Relaxed point defects in PbCaBi4Nb4O18 (Cm)

Each is one defect in a periodic cell, named by the atoms that it adds and removes. Nearby atoms may have rearranged, and its site needn't be the most stable one. Unless it was free, the lattice is the bulk crystal's, which may come from another functional.

One interstitial O atom (Bi16Ca4Nb16O73Pb4, charge -3, atomic moments summing to 0.9 μB), loosely relaxed in r2SCAN:
113
Lattice="-11.0685 0 -0.1305 -5.4998 0 11.0956 -2.7499 12.4864 5.5478" pbc="T T T"
Pb -5.471 0.056 0.016
O -1.595 1.606 1.447
O -7.131 1.74 1.386
O -10.587 0.01 2.395
O -11.424 3.917 2.412
O -5.009 0.123 2.489
O -5.866 3.968 2.491
Nb -10.985 2.076 2.631
Nb -5.404 2.098 2.725
Ca -8.235 0.097 2.883
Bi -8.016 4.954 2.997
Bi -2.517 4.958 3.068
O -9.387 2.198 3.657
O -3.83 2.298 3.756
O -12.254 1.663 4.01
O -6.722 1.71 4.093
O -9.562 6.175 4.142
O -12.31 6.232 4.152
O -6.741 6.233 4.217
O -3.99 6.204 4.302
O -10.677 8.458 4.89
O -8.6 0.05 5.248
O -13.274 3.927 5.238
O -3.011 0.073 5.29
O -7.832 3.949 5.306
O -5.027 8.556 5.32
Nb -13.787 2.09 5.432
Nb -5.496 10.371 5.449
Nb -8.257 2.105 5.496
Pb -13.7 12.406 5.472
Bi -8.539 7.501 5.642
Nb -10.813 10.289 5.554
Bi -13.898 7.479 5.725
Bi -11.194 4.973 5.79
Bi -5.639 5.019 5.835
O -9.954 2.281 6.403
O -4.403 2.289 6.469
O -12.489 10.232 6.526
O -7.088 10.231 6.606
O -12.661 1.635 6.913
O -9.693 9.109 6.931
O -9.774 11.372 6.927
O -7.143 1.63 6.966
O -9.663 6.238 7.012
O -12.464 6.277 6.959
O -6.926 6.306 7.047
O -4.281 10.865 6.955
O -4.174 6.231 7.052
O -10.594 0.044 7.976
O -5.015 0.05 8.019
O -11.395 3.958 8.018
O -14.188 8.54 7.962
O -5.901 3.933 8.088
Nb -8.387 10.279 8.136
Nb -13.748 10.365 8.134
Nb -10.954 2.094 8.21
Nb -5.412 2.08 8.272
Ca -5.452 12.419 8.442
Bi -13.524 4.98 8.586
Bi -7.993 4.953 8.571
Bi -5.325 7.476 8.576
Bi -10.616 7.568 8.604
O -8.429 8.482 8.88
O -14.915 2.223 9.178
O -9.373 2.187 9.248
O -12.237 10.293 9.349
O -6.696 10.468 9.377
O -6.694 1.617 9.642
O -12.25 1.691 9.581
O -15.035 10.838 9.554
O -9.583 10.936 9.574
O -15.061 6.24 9.696
O -6.724 6.216 9.826
O -12.307 6.268 9.83
O -9.482 6.141 9.87
O -14.059 0.046 10.736
O -8.527 0.022 10.809
O -13.345 3.938 10.765
O -7.723 3.887 10.807
O -16.162 8.53 10.763
O -10.511 8.566 10.904
Nb -13.767 2.08 11.001
Nb -10.972 10.393 10.988
Nb -5.508 10.354 10.955
Nb -8.203 2.068 11.057
Pb -13.783 12.447 11.09
Pb -8.195 12.422 11.112
Bi -13.866 7.417 11.245
Bi -16.637 4.921 11.267
Bi -8.308 7.463 11.255
Bi -11.107 4.974 11.392
O -15.455 2.239 11.92
O -9.867 2.312 12.003
O -12.579 10.271 12.096
O -7.076 10.278 12.136
O -15.371 10.859 12.434
O -15.14 6.133 12.46
O -9.797 10.894 12.483
O -9.656 6.205 12.608
O -6.906 6.164 12.565
O -12.422 6.284 12.562
O -14.178 8.519 13.639
Nb -13.782 10.347 13.701
O -8.566 8.53 13.778
Nb -8.148 10.359 13.845
Ca -16.477 12.42 13.947
Bi -16.374 7.464 13.998
Ca -10.954 12.44 13.965
Bi -10.741 7.473 14.128
O -12.217 10.346 14.901
O -17.71 10.409 14.87
O -14.971 10.848 15.224
O -9.501 10.874 15.178

One interstitial Ca atom (Bi16Ca5Nb16O72Pb4, charge +2), loosely relaxed in r2SCAN:
113
Lattice="-11.0685 0 -0.1305 -5.4998 0 11.0956 -2.7499 12.4864 5.5478" pbc="T T T"
Pb -5.5 0.018 -0.017
O -1.574 1.596 1.406
O -7.109 1.658 1.358
O -10.54 0.035 2.359
O -11.436 3.948 2.433
Nb -10.977 2.123 2.612
O -5.874 3.954 2.648
Nb -5.441 2.138 2.695
Ca -2.743 0.065 2.931
Bi -8.063 4.901 3.103
Bi -2.543 4.927 3.141
O -9.392 2.186 3.644
O -3.848 2.155 3.715
O -6.743 1.607 4.037
O -12.258 1.654 3.975
O -12.349 6.241 4.222
O -9.535 6.198 4.28
O -6.785 6.236 4.305
O -4.046 6.205 4.268
O -13.368 3.933 5.202
O -10.601 8.531 5.243
O -3.045 0.031 5.297
O -7.8 3.893 5.273
O -5.058 8.6 5.307
Nb -13.768 2.082 5.41
Nb -8.23 2.075 5.433
Nb -10.997 10.363 5.424
Nb -5.481 10.42 5.447
Pb -10.994 0.009 5.503
Bi -8.236 7.401 5.729
Bi -5.524 4.947 5.822
Bi -2.909 7.526 5.772
Bi -11.208 5.063 5.876
O -12.674 10.329 6.344
O -9.907 2.189 6.398
O -4.399 2.217 6.442
O -7.136 10.285 6.434
O -12.634 1.631 6.87
O -7.102 1.582 6.896
O -9.848 10.815 6.882
O -4.39 11.105 6.884
O -9.539 6.139 7.006
O -6.853 6.212 7.046
O -4.185 6.25 6.996
O -12.519 6.394 7.065
O -14.454 8.8 7.644
O -10.561 0.006 7.969
O -11.421 3.937 7.971
O -7.845 12.463 8.001
O -5.78 3.92 8.064
O -8.382 8.488 8.108
Nb -13.846 10.607 8.052
Nb -10.93 2.118 8.188
Nb -5.396 2.065 8.231
Nb -8.145 10.43 8.219
Ca -13.713 0.01 8.343
Ca -10.891 12.484 8.345
Ca -8.165 0.006 8.374
Bi -5.32 7.439 8.539
Bi -10.215 7.457 8.581
Bi -13.516 4.825 8.651
Bi -7.852 4.827 8.662
Ca -12.993 7.859 8.925
O -14.898 2.139 9.163
O -9.37 2.278 9.241
O -12.37 10.092 9.181
O -6.62 10.364 9.317
O -9.557 10.736 9.516
O -15.094 10.908 9.494
O -12.228 1.681 9.555
O -6.722 1.66 9.579
O -14.759 6.479 9.565
O -12.041 6.06 9.752
O -6.563 6.147 9.84
O -9.263 6.137 9.905
O -14.04 0.025 10.716
O -8.592 0.066 10.688
O -11.345 12.408 10.665
O -13.338 3.924 10.773
O -10.537 8.526 10.823
Pb -16.492 0.044 10.911
O -7.655 3.888 10.879
O -16.031 8.575 10.896
Nb -13.756 2.072 10.983
Nb -8.222 2.06 11.046
Nb -16.503 10.376 10.952
Nb -10.998 10.354 10.998
Pb -8.198 12.455 11.104
Bi -16.661 4.91 11.365
Bi -11.08 4.983 11.379
Bi -8.259 7.492 11.504
Bi -13.951 7.549 11.696
O -15.436 2.263 11.915
O -9.884 2.252 12.018
O -12.681 10.195 11.967
O -7.132 10.238 12.024
O -15.369 10.906 12.415
O -9.876 10.828 12.454
O -15.225 6.182 12.644
O -9.665 6.244 12.608
O -12.408 6.224 12.658
O -6.901 6.205 12.657
O -7.791 12.47 13.544
O -8.6 8.526 13.66
O -14.164 8.552 13.657
Nb -13.702 10.451 13.744
Nb -8.155 10.37 13.796
Bi -10.812 7.471 14.112
Bi -16.375 7.49 14.218
O -17.656 10.318 14.716
O -12.125 10.35 14.781
O -15.003 10.844 15.107
O -9.464 10.863 15.152

One interstitial Nb atom (Bi16Ca4Nb17O72Pb4, charge +5), loosely relaxed in r2SCAN:
113
Lattice="-11.0685 0 -0.1305 -5.4998 0 11.0956 -2.7499 12.4864 5.5478" pbc="T T T"
Pb -10.975 0.026 -0.043
O -7.085 1.643 1.354
O -1.565 1.674 1.443
O -10.625 0.007 2.39
O -5.834 3.973 2.538
Nb -10.953 2.121 2.629
O -11.388 3.981 2.623
Nb -5.436 2.095 2.706
Ca -8.228 0.024 2.809
Ca -2.609 0.061 2.935
Bi -8.106 5.037 3.012
Bi -2.608 4.988 3.024
O -9.387 2.149 3.708
O -3.86 2.116 3.733
O -12.245 1.632 4.005
O -6.727 1.674 4.058
O -12.34 6.275 4.107
O -9.588 6.238 4.182
O -4.004 6.227 4.33
O -6.797 6.286 4.28
O -13.345 3.925 5.082
O -10.583 8.538 5.208
O -2.997 0.016 5.322
O -7.794 3.964 5.317
Bi -11.184 4.864 5.266
O -4.952 8.552 5.345
Pb -11.009 0.023 5.443
Nb -13.749 2.098 5.41
Nb -11.044 10.356 5.379
Nb -8.214 2.159 5.473
Nb -5.425 10.38 5.455
Pb -8.215 12.484 5.529
Pb -5.405 0.017 5.585
Bi -5.594 5.012 5.785
Bi -13.869 7.437 5.813
Bi -8.366 7.452 5.827
O -12.681 10.188 6.388
O -7.12 10.241 6.426
O -9.885 2.248 6.452
O -4.359 2.252 6.481
O -7.071 1.643 6.932
O -12.582 1.704 6.884
O -12.366 5.995 6.869
O -9.701 6.101 6.897
O -9.965 10.671 6.988
O -4.34 10.878 6.986
O -6.859 6.265 7.065
O -4.118 6.177 7.157
O -14.182 8.547 8.015
O -7.815 12.464 8.003
O -8.497 8.559 8.063
Nb -13.832 10.394 8.119
Nb -10.87 1.897 8.213
O -5.723 3.964 8.186
Nb -7.993 10.462 8.202
Nb -5.391 2.042 8.272
O -11.195 3.926 8.345
Ca -13.719 0.011 8.36
Nb -10.951 5.762 8.369
Ca -8.104 0.028 8.469
Bi -10.653 8.856 8.499
Bi -7.763 4.813 8.639
Bi -13.975 4.855 8.588
Bi -5.328 7.516 8.654
O -14.868 2.132 9.177
O -9.314 2.095 9.248
O -12.13 10.378 9.155
O -6.495 10.345 9.286
O -12.435 6.247 9.531
O -9.507 10.665 9.506
O -12.213 1.637 9.577
O -6.678 1.667 9.642
O -14.984 10.842 9.588
O -9.627 6.143 9.712
O -15.158 6.18 9.792
O -6.768 6.261 9.883
O -10.604 8.65 10.696
O -11.264 12.454 10.739
O -8.525 -0.001 10.805
O -13.396 3.938 10.78
O -7.776 3.916 10.829
O -16.057 8.556 10.8
Nb -13.736 2.093 10.989
Nb -16.481 10.382 11.004
Nb -8.212 2.09 11.073
Nb -11.011 10.521 11.126
Bi -13.895 7.498 11.325
Bi -16.659 5.009 11.36
Bi -8.395 7.451 11.373
Bi -11.146 4.862 11.587
O -15.412 2.234 11.959
O -9.897 2.257 12.006
O -7.127 10.242 12.014
O -12.682 10.256 11.97
O -15.207 6.24 12.545
O -15.355 10.878 12.461
O -9.847 10.867 12.546
O -9.692 6.2 12.609
O -12.46 6.263 12.564
O -6.927 6.302 12.625
O -14.132 8.504 13.54
O -7.785 12.484 13.547
O -8.612 8.527 13.598
O -13.277 12.468 13.555
Nb -13.706 10.317 13.774
Nb -8.156 10.347 13.799
Bi -16.354 7.558 14.041
Bi -10.778 7.539 14.222
O -17.634 10.306 14.699
O -12.103 10.26 14.806
O -14.964 10.813 15.132
O -9.431 10.827 15.19
O -16.79 12.463 16.3

One interstitial Bi atom (Bi17Ca4Nb16O72Pb4, charge +5), loosely relaxed in r2SCAN:
113
Lattice="-11.0685 0 -0.1305 -5.4998 0 11.0956 -2.7499 12.4864 5.5478" pbc="T T T"
Pb -11.03 0.082 0.027
Pb -5.498 0.058 -0.029
O -7.117 1.565 1.339
O -1.565 1.581 1.435
O -10.598 0.054 2.145
O -5.029 0.004 2.445
O -11.363 4.011 2.504
Nb -10.976 2.177 2.611
O -5.882 3.957 2.589
Nb -5.465 2.105 2.725
Ca -8.246 0.11 2.854
Bi -8.09 5.029 2.933
Ca -2.649 0.086 2.972
Bi -2.602 4.991 3.026
O -9.421 2.118 3.699
O -3.887 2.122 3.748
O -12.246 1.66 3.978
O -6.744 1.649 4.074
O -9.625 6.234 4.109
O -12.336 6.288 4.084
O -4.034 6.223 4.318
O -6.8 6.276 4.274
O -13.406 3.952 5.03
O -8.503 0.013 5.325
O -7.763 3.946 5.252
Bi -11.113 4.894 5.347
O -4.931 8.643 5.315
Nb -11.064 10.34 5.278
O -2.981 0.063 5.388
Nb -13.745 2.138 5.406
O -10.608 8.545 5.422
Nb -5.449 10.424 5.395
Nb -8.192 2.162 5.514
Pb -5.363 0.02 5.617
Pb -10.977 0.089 5.575
Bi -5.604 5.006 5.735
Bi -13.84 7.428 5.668
Bi -8.369 7.378 5.766
O -12.657 10.231 6.405
O -9.878 2.317 6.465
O -4.35 2.293 6.496
O -7.027 10.283 6.482
O -9.523 5.831 6.716
O -12.496 5.977 6.826
O -12.568 1.857 6.906
O -9.949 10.907 6.876
O -4.266 11.051 6.912
O -7.073 1.729 7.021
O -4.109 6.207 7.094
O -6.811 6.275 7.066
O -4.945 0.041 7.973
O -10.608 0.14 8.04
O -8.637 8.642 8.021
O -14.12 8.575 8.052
Nb -13.904 10.412 8.105
Nb -10.888 2.178 8.249
Nb -8.016 10.503 8.209
Ca -13.649 0.101 8.319
Nb -5.31 2.06 8.289
O -5.734 3.932 8.262
O -11.168 4.094 8.316
Bi -10.796 9.23 8.252
Ca -8.182 0.085 8.417
Bi -13.898 4.902 8.38
Bi -10.857 6.254 8.434
Bi -5.376 7.468 8.541
Bi -7.825 4.739 8.634
O -14.776 2.255 9.147
O -9.227 2.202 9.224
O -12.267 10.622 9.215
O -6.573 10.366 9.354
O -9.57 10.802 9.465
O -15.061 10.913 9.549
O -12.224 1.773 9.656
O -15.147 6.202 9.668
O -6.447 1.447 9.818
O -12.562 5.99 9.828
O -6.76 6.26 9.832
O -9.409 5.812 10.029
O -10.729 8.707 10.527
O -14.418 0.004 10.648
O -8.549 0.07 10.76
O -7.581 3.821 10.772
O -16.051 8.58 10.814
Nb -13.762 2.188 11.007
Nb -16.458 10.369 11.007
Nb -8.238 2.067 11.078
Bi -13.812 7.395 11.13
Nb -11.002 10.513 11.132
O -13.51 3.977 11.235
Bi -8.361 7.328 11.249
Bi -16.597 4.973 11.254
Bi -11.152 4.866 11.542
O -15.546 2.2 11.85
O -9.869 2.339 12.032
O -12.653 10.303 12.046
O -7.101 10.248 12.058
O -15.155 6.261 12.464
O -15.311 10.876 12.477
O -12.412 6.333 12.6
O -6.892 6.276 12.557
O -9.829 10.814 12.59
O -9.692 6.223 12.655
O -14.123 8.591 13.792
O -8.641 8.589 13.833
Nb -13.724 10.372 13.785
Nb -8.123 10.357 13.801
Bi -16.35 7.494 13.892
Bi -10.809 7.519 14.135
O -17.54 10.236 14.636
O -12.01 10.415 14.78
O -14.994 10.95 15.171
O -9.183 11.077 15.376

One interstitial Bi atom (Bi17Ca4Nb16O72Pb4, charge +3), loosely relaxed in r2SCAN:
113
Lattice="-11.0685 0 -0.1305 -5.4998 0 11.0956 -2.7499 12.4864 5.5478" pbc="T T T"
Pb -10.987 0.041 -0.056
O -7.095 1.662 1.378
O -1.607 1.673 1.49
O -5.011 0.004 2.44
O -10.665 0.082 2.373
O -11.397 3.985 2.504
O -5.841 3.98 2.621
Nb -10.968 2.117 2.65
Nb -5.434 2.13 2.714
Ca -8.252 0.122 2.855
Ca -2.623 0.089 2.982
Bi -8.052 5.009 3.018
Bi -2.568 4.963 3.044
O -3.848 2.13 3.727
O -9.381 2.185 3.707
O -12.242 1.695 4.042
O -6.72 1.651 4.065
O -9.589 6.235 4.138
O -12.305 6.268 4.095
O -3.992 6.218 4.338
O -6.779 6.269 4.306
O -13.416 3.963 5.057
O -8.517 0.018 5.271
O -7.732 3.951 5.267
O -10.575 8.585 5.339
Nb -11.039 10.401 5.289
O -3 0.064 5.365
Nb -13.77 2.145 5.423
Bi -11.109 4.876 5.364
O -4.998 8.569 5.379
Nb -5.42 10.372 5.415
Nb -8.203 2.167 5.488
Pb -5.389 0.026 5.598
Pb -10.989 0.086 5.568
Bi -5.537 4.989 5.839
Bi -13.813 7.38 5.754
Bi -8.319 7.376 5.809
O -9.883 2.326 6.45
O -7.111 10.283 6.425
O -4.394 2.276 6.462
O -12.606 10.294 6.454
O -9.477 5.804 6.721
O -12.432 5.975 6.817
O -12.599 1.834 6.913
O -9.91 10.887 6.897
O -7.082 1.678 6.961
O -4.346 10.913 6.98
O -4.085 6.194 7.141
O -6.791 6.283 7.102
O -5.007 0.029 7.998
O -10.58 0.11 8.02
O -8.612 8.62 8.037
O -14.065 8.59 8.06
Nb -13.889 10.444 8.126
Nb -10.893 2.176 8.246
O -5.705 3.964 8.173
Nb -7.987 10.501 8.172
Ca -13.669 0.101 8.324
Nb -5.381 2.048 8.285
O -11.213 4.102 8.329
Bi -10.769 9.227 8.257
Ca -8.183 0.069 8.439
Bi -10.828 6.255 8.416
Bi -5.315 7.442 8.578
Bi -7.792 4.733 8.687
Bi -13.817 4.805 8.663
O -14.846 2.172 9.163
O -9.297 2.215 9.25
O -12.23 10.586 9.229
O -6.539 10.363 9.321
O -9.555 10.795 9.45
O -6.67 1.66 9.641
O -12.199 1.761 9.615
O -15.039 10.889 9.593
O -15.119 6.195 9.752
O -12.486 6.092 9.869
O -6.732 6.25 9.856
O -9.413 5.805 10.045
O -10.695 8.696 10.529
O -14.068 0.042 10.685
O -8.528 0.065 10.792
O -7.619 3.868 10.838
O -13.518 3.944 10.851
O -16.054 8.576 10.86
Pb -10.967 0.047 11.042
Nb -13.762 2.083 11.015
Nb -16.476 10.373 11.01
Nb -8.212 2.073 11.097
Nb -11.012 10.511 11.09
Bi -13.829 7.438 11.241
Bi -16.598 4.954 11.34
Bi -8.351 7.331 11.282
Bi -11.136 4.879 11.524
O -15.451 2.221 11.948
O -9.901 2.33 12.007
O -12.665 10.3 12.001
O -7.127 10.256 12.036
O -15.169 6.242 12.516
O -9.832 10.832 12.528
O -15.353 10.909 12.47
O -9.701 6.207 12.65
O -12.422 6.301 12.626
O -6.895 6.274 12.58
O -14.134 8.571 13.648
O -8.592 8.524 13.715
Nb -8.177 10.325 13.775
Nb -13.711 10.371 13.761
Bi -16.322 7.511 13.962
Bi -10.782 7.479 14.177
O -17.642 10.322 14.706
O -12.104 10.364 14.812
O -14.981 10.891 15.13
O -9.447 10.86 15.183

One interstitial Bi atom (Bi17Ca4Nb16O72Pb4, charge +4, atomic moments summing to 0.9 μB), loosely relaxed in r2SCAN:
113
Lattice="-11.0685 0 -0.1305 -5.4998 0 11.0956 -2.7499 12.4864 5.5478" pbc="T T T"
Pb -10.989 0.045 -0.053
Pb -5.465 0.037 -0.045
O -7.091 1.667 1.38
O -1.598 1.686 1.48
O -5.016 0.002 2.45
O -10.66 0.075 2.376
O -11.396 3.991 2.534
Nb -10.96 2.12 2.65
O -5.838 3.988 2.603
Nb -5.431 2.131 2.717
Ca -8.243 0.106 2.852
Ca -2.61 0.094 2.973
Bi -8.066 5.017 3.036
Bi -2.582 4.966 3.035
O -3.842 2.138 3.725
O -9.375 2.184 3.707
O -12.235 1.692 4.039
O -6.714 1.668 4.07
O -12.316 6.267 4.094
O -9.585 6.246 4.168
O -3.998 6.225 4.327
O -6.782 6.286 4.303
O -13.386 3.965 5.064
O -8.511 0.011 5.256
O -7.755 3.968 5.285
Bi -11.148 4.86 5.325
Nb -11.047 10.386 5.295
O -2.997 0.061 5.352
Nb -13.764 2.136 5.424
O -10.567 8.578 5.354
O -4.984 8.574 5.372
Nb -5.422 10.381 5.416
Pb -10.983 0.083 5.548
Nb -8.203 2.173 5.489
Pb -5.392 0.031 5.596
Bi -5.542 4.998 5.831
Bi -13.853 7.415 5.752
Bi -8.308 7.417 5.813
O -9.884 2.307 6.446
O -12.623 10.269 6.438
O -7.111 10.277 6.426
O -4.384 2.281 6.462
O -9.512 5.86 6.768
O -12.406 6.001 6.814
O -12.601 1.81 6.91
O -9.943 10.843 6.938
O -7.077 1.685 6.96
O -4.343 10.914 6.977
O -4.088 6.196 7.135
O -6.799 6.289 7.095
O -5.009 0.035 8.003
O -10.571 0.098 8.022
O -14.09 8.583 8.042
O -8.58 8.611 8.036
Nb -13.885 10.437 8.115
Nb -10.888 2.134 8.244
O -5.686 3.977 8.175
Nb -7.974 10.5 8.186
Ca -13.674 0.094 8.332
Nb -5.379 2.05 8.284
O -11.245 4.069 8.308
Bi -10.73 9.168 8.282
Ca -8.169 0.072 8.44
Bi -10.88 6.164 8.386
Bi -5.306 7.447 8.596
Bi -7.772 4.743 8.674
Bi -13.866 4.773 8.675
O -14.838 2.18 9.161
O -9.295 2.211 9.246
O -12.189 10.547 9.191
O -6.517 10.354 9.317
O -9.531 10.771 9.467
O -12.194 1.736 9.617
O -6.665 1.685 9.648
O -15.017 10.878 9.596
O -12.47 6.114 9.808
O -15.118 6.185 9.775
O -6.737 6.253 9.867
O -9.446 5.868 9.964
O -10.675 8.69 10.549
O -14.062 0.04 10.703
O -8.527 0.064 10.792
O -13.492 3.949 10.822
O -7.666 3.899 10.843
O -16.04 8.578 10.875
Nb -13.754 2.078 11.017
Nb -16.469 10.382 11.014
Nb -8.215 2.085 11.096
Nb -11.005 10.51 11.094
Bi -8.353 7.366 11.294
Bi -13.864 7.472 11.288
Bi -16.618 4.961 11.358
Bi -11.146 4.87 11.545
O -15.441 2.234 11.95
O -9.905 2.322 12.007
O -12.665 10.295 11.993
O -7.12 10.263 12.035
O -15.185 6.245 12.539
O -9.829 10.839 12.53
O -15.349 10.918 12.473
O -9.698 6.209 12.624
O -12.435 6.291 12.615
O -6.904 6.291 12.594
O -14.129 8.567 13.612
O -8.592 8.527 13.69
Nb -8.177 10.33 13.776
Nb -13.711 10.373 13.759
Bi -16.335 7.518 13.982
Bi -10.787 7.487 14.169
O -17.639 10.319 14.707
O -12.105 10.355 14.812
O -14.978 10.873 15.137
O -9.443 10.862 15.183

One interstitial Bi atom (Bi17Ca4Nb16O72Pb4, charge +2, atomic moments summing to 0.9 μB), loosely relaxed in r2SCAN:
113
Lattice="-11.0685 0 -0.1305 -5.4998 0 11.0956 -2.7499 12.4864 5.5478" pbc="T T T"
Pb -10.994 0.012 -0.07
Pb -5.463 0.023 -0.054
O -7.105 1.667 1.386
O -1.612 1.664 1.492
O -10.647 0.1 2.379
O -5.015 0.019 2.451
O -11.411 3.98 2.481
O -5.854 3.969 2.613
Nb -10.964 2.109 2.65
Nb -5.428 2.112 2.718
Ca -8.245 0.124 2.868
Ca -2.628 0.071 2.973
Bi -2.565 4.943 3.048
Bi -8.049 4.984 3.042
O -3.835 2.149 3.719
O -9.372 2.209 3.698
O -12.231 1.701 4.048
O -6.708 1.654 4.076
O -9.595 6.235 4.148
O -12.309 6.259 4.091
O -3.994 6.207 4.33
O -6.785 6.264 4.312
O -13.407 3.966 5.057
Nb -11.025 10.4 5.227
O -8.524 0.05 5.278
O -7.725 3.945 5.259
O -2.995 0.086 5.366
Nb -13.77 2.14 5.427
Bi -11.12 4.88 5.393
O -10.579 8.583 5.388
O -5.001 8.554 5.351
Nb -5.426 10.364 5.358
Pb -10.98 0.065 5.549
Nb -8.212 2.154 5.499
Pb -5.39 0.008 5.589
Bi -13.824 7.384 5.745
Bi -5.537 4.976 5.849
Bi -8.321 7.373 5.811
O -9.89 2.35 6.447
O -4.396 2.292 6.455
O -12.571 10.309 6.51
O -7.078 10.289 6.485
O -9.468 5.804 6.737
O -12.425 6.005 6.817
O -12.608 1.85 6.924
O -9.903 10.9 6.926
O -7.086 1.687 6.972
O -4.333 10.917 6.972
O -4.086 6.192 7.13
O -6.791 6.281 7.102
O -4.995 0.048 7.999
O -10.58 0.139 8.027
O -8.646 8.619 8.041
O -14.073 8.58 8.056
Nb -13.903 10.441 8.077
O -5.707 3.965 8.158
Bi -10.826 9.269 8.175
Nb -8.01 10.484 8.165
Ca -13.668 0.1 8.305
Nb -5.375 2.042 8.285
Nb -10.89 2.178 8.252
O -11.226 4.122 8.322
Ca -8.192 0.056 8.417
Bi -10.812 6.293 8.433
Bi -5.297 7.434 8.58
Bi -7.789 4.727 8.681
Bi -13.78 4.787 8.675
O -14.835 2.189 9.154
O -9.288 2.245 9.245
O -12.245 10.584 9.278
O -6.57 10.369 9.356
O -9.558 10.82 9.476
O -6.662 1.662 9.646
O -12.189 1.768 9.625
O -15.035 10.918 9.592
O -15.101 6.185 9.749
O -12.471 6.096 9.877
O -6.725 6.243 9.854
O -9.405 5.794 10.042
O -10.69 8.675 10.533
O -14.071 0.06 10.682
O -8.535 0.079 10.781
O -13.503 3.94 10.834
O -7.611 3.866 10.842
O -16.04 8.565 10.848
Nb -13.768 2.07 11.02
Nb -16.454 10.365 10.969
Nb -10.998 10.485 11.042
Nb -8.212 2.068 11.098
Bi -13.826 7.421 11.244
Bi -16.604 4.932 11.34
Bi -8.357 7.323 11.285
Bi -11.143 4.858 11.53
O -15.457 2.239 11.937
O -9.901 2.334 12.004
O -12.601 10.297 12.066
O -7.062 10.269 12.084
O -15.177 6.23 12.515
O -15.329 10.918 12.463
O -9.81 10.858 12.502
O -9.705 6.194 12.643
O -12.432 6.279 12.629
O -6.897 6.265 12.578
O -8.613 8.507 13.692
O -14.153 8.556 13.652
Nb -8.215 10.316 13.735
Nb -13.738 10.359 13.719
Bi -16.331 7.489 13.948
Bi -10.785 7.47 14.177
O -17.709 10.317 14.765
O -12.153 10.376 14.858
O -14.997 10.912 15.136
O -9.451 10.884 15.181

One interstitial Pb atom (Bi16Ca4Nb16O72Pb5, charge +4), loosely relaxed in r2SCAN:
113
Lattice="-11.0685 0 -0.1305 -5.4998 0 11.0956 -2.7499 12.4864 5.5478" pbc="T T T"
Pb -10.983 0.032 -0.056
Pb -5.477 0.015 -0.05
O -7.084 1.612 1.357
O -1.584 1.655 1.451
O -10.647 0.009 2.368
Nb -10.965 2.111 2.632
O -11.388 3.965 2.572
O -5.85 3.964 2.569
Nb -5.443 2.111 2.695
Ca -8.245 0.055 2.824
Ca -2.618 0.067 2.946
Bi -8.095 5.018 3.017
Bi -2.583 4.983 3.045
O -9.39 2.136 3.703
O -3.862 2.111 3.724
O -12.252 1.637 4.01
O -6.73 1.645 4.05
O -12.32 6.263 4.123
O -9.574 6.229 4.181
O -4.01 6.221 4.335
O -6.789 6.267 4.293
O -13.375 3.924 5.096
O -3.019 0.002 5.31
O -7.78 3.944 5.298
O -10.563 8.541 5.254
Nb -11.08 10.361 5.319
Nb -13.764 2.098 5.402
Bi -11.165 4.872 5.352
O -4.972 8.551 5.404
Nb -5.428 10.367 5.427
Pb -10.989 0.047 5.524
Nb -8.205 2.142 5.468
Pb -5.416 0.005 5.584
Bi -5.575 4.999 5.812
Bi -8.314 7.45 5.819
Bi -13.888 7.455 5.782
O -9.88 2.222 6.442
O -12.662 10.176 6.407
O -7.132 10.244 6.406
O -4.374 2.234 6.469
O -9.601 5.965 6.794
O -7.071 1.64 6.934
O -12.602 1.696 6.877
O -12.432 6.017 6.872
O -9.985 10.722 6.974
O -4.353 10.893 6.982
O -6.828 6.273 7.079
O -4.098 6.176 7.153
O -14.154 8.557 8.012
O -8.539 8.561 8.032
O -7.785 12.449 7.997
Nb -13.878 10.419 8.118
Nb -10.913 2.086 8.218
O -5.706 3.945 8.178
O -11.304 3.954 8.232
Nb -7.971 10.466 8.182
Ca -13.695 0.043 8.348
Nb -5.387 2.031 8.273
Bi -10.687 9.049 8.347
Ca -8.167 0.043 8.436
Pb -10.888 6.055 8.403
Bi -13.885 4.861 8.581
Bi -5.307 7.486 8.64
Bi -7.776 4.772 8.675
O -14.866 2.119 9.187
O -9.335 2.138 9.246
O -12.158 10.447 9.16
O -6.494 10.312 9.28
O -9.515 10.691 9.473
O -6.688 1.642 9.624
O -12.227 1.651 9.593
O -14.999 10.838 9.597
O -12.454 6.144 9.753
O -15.121 6.19 9.781
O -9.451 5.926 9.924
O -6.728 6.242 9.88
O -10.633 8.646 10.602
O -8.533 0.017 10.789
O -7.688 3.872 10.818
O -16.049 8.559 10.826
O -11.259 12.444 10.766
O -13.435 3.927 10.873
Nb -13.741 2.089 10.994
Nb -16.49 10.378 11.013
Nb -8.216 2.065 11.073
Nb -11.016 10.481 11.106
Bi -16.618 4.993 11.347
Bi -8.374 7.4 11.336
Bi -13.891 7.522 11.343
Bi -11.164 4.887 11.539
O -15.429 2.192 11.953
O -9.9 2.276 12.002
O -12.68 10.232 11.964
O -7.145 10.227 12.007
O -9.849 10.831 12.538
O -15.378 10.884 12.47
O -15.192 6.24 12.55
O -9.704 6.204 12.633
O -12.439 6.293 12.619
O -6.923 6.273 12.605
O -14.152 8.551 13.545
O -7.77 12.476 13.54
O -8.607 8.513 13.642
O -13.317 12.478 13.551
Nb -8.18 10.324 13.777
Nb -13.704 10.38 13.773
Bi -16.324 7.55 14.045
Bi -10.797 7.487 14.175
O -17.635 10.28 14.685
O -12.095 10.277 14.804
O -14.965 10.813 15.147
O -9.439 10.821 15.187
O -16.803 12.44 16.282
